Relaxed point defects in Ti5Al2C3 (R-3m)

Each is one defect in a periodic cell, named by the atoms that it adds and removes. Nearby atoms may have rearranged, and its site needn't be the most stable one. Unless it was free, the lattice is the bulk crystal's, which may come from another functional.

N in place of one C atom (Al18C26NTi45), relaxed in r2SCAN:
90
Lattice="-3.0635 3.5374 16.1781 -7.6588 -4.4218 16.1781 -1.5318 -0.8844 32.3563" pbc="T T T"
Ti 0 0 0.005
Ti -3.064 -1.769 6.939
Ti -1.532 0.885 6.939
C -1.532 -0.884 8.085
Al -3.062 -1.768 11.516
Al -1.533 0.884 11.516
Ti -4.593 -2.652 13.811
Ti -3.061 0.001 13.815
C -6.127 -3.537 14.888
C -4.595 -0.884 14.888
C -1.528 -0.882 14.892
C -3.061 1.768 14.892
Ti -6.126 -1.769 16.181
Ti -3.065 -1.769 16.181
Ti -4.595 0.884 16.183
Ti -1.533 0.885 16.179
C -4.595 -2.653 17.474
C -3.056 -0.001 17.474
Ti -6.13 -3.539 18.549
Ti -4.597 -0.885 18.549
Ti -1.519 -0.877 18.535
Ti -3.066 1.768 18.551
Al -7.658 -4.422 20.84
Al -6.134 -1.764 20.833
Al -3.056 -1.764 20.833
Al -4.595 0.885 20.84
Ti -6.127 -3.537 23.117
Ti -7.66 -0.884 23.12
Ti -4.595 -0.884 23.117
Ti -1.531 -0.884 23.12
Ti -3.063 1.768 23.117
C -7.659 -2.653 24.265
C -4.595 -2.653 24.263
C -6.127 0 24.265
C -3.064 0 24.264
Ti -7.659 -4.422 25.411
Ti -6.127 -1.769 25.411
Ti -3.064 -1.769 25.411
Ti -4.595 0.885 25.41
Al -6.127 -3.538 27.694
Al -7.659 -0.886 27.694
Al -4.596 -0.884 27.695
Al -1.532 -0.884 27.695
Al -3.065 1.768 27.694
Ti -7.657 -4.421 29.988
Ti -9.188 -1.768 29.993
Ti -6.125 -1.768 29.993
Ti -3.061 -1.767 29.995
Ti -4.593 0.886 29.993
C -7.658 -2.657 31.069
C -4.597 -2.654 31.07
C -6.126 0 31.066
C -3.063 0.002 31.07
Ti -6.126 -3.537 32.357
Ti -7.659 -0.883 32.359
Ti -4.595 -0.884 32.361
Ti -3.063 1.767 32.357
N -7.659 -4.422 33.645
C -9.186 -1.775 33.652
C -6.132 -1.775 33.652
C -3.064 -1.769 33.653
C -4.592 0.891 33.652
Ti -7.661 -2.671 34.713
Ti -4.597 -2.654 34.729
Ti -6.128 -0.002 34.727
Ti -3.065 -0.002 34.729
Al -9.184 -3.541 37.01
Al -6.133 -3.541 37.01
Al -7.658 -0.892 37.012
Al -4.595 -0.884 37.018
Ti -7.659 -2.654 39.298
Ti -6.127 0 39.295
C -7.659 -4.422 40.445
C -9.191 -1.769 40.443
C -6.127 -1.769 40.443
C -4.596 0.884 40.443
Ti -9.191 -3.537 41.59
Ti -6.127 -3.537 41.59
Ti -7.659 -0.884 41.589
Ti -4.595 -0.885 41.588
Al -7.66 -2.652 43.872
Al -6.128 -0.001 43.873
Ti -9.189 -3.536 46.171
Ti -7.657 -0.883 46.171
C -9.194 -1.766 47.248
C -9.194 -3.531 49.83
C -7.667 -0.885 49.83
Ti -9.207 -1.761 50.891
Al -10.722 -2.646 53.189
Ti -10.722 -2.654 57.768
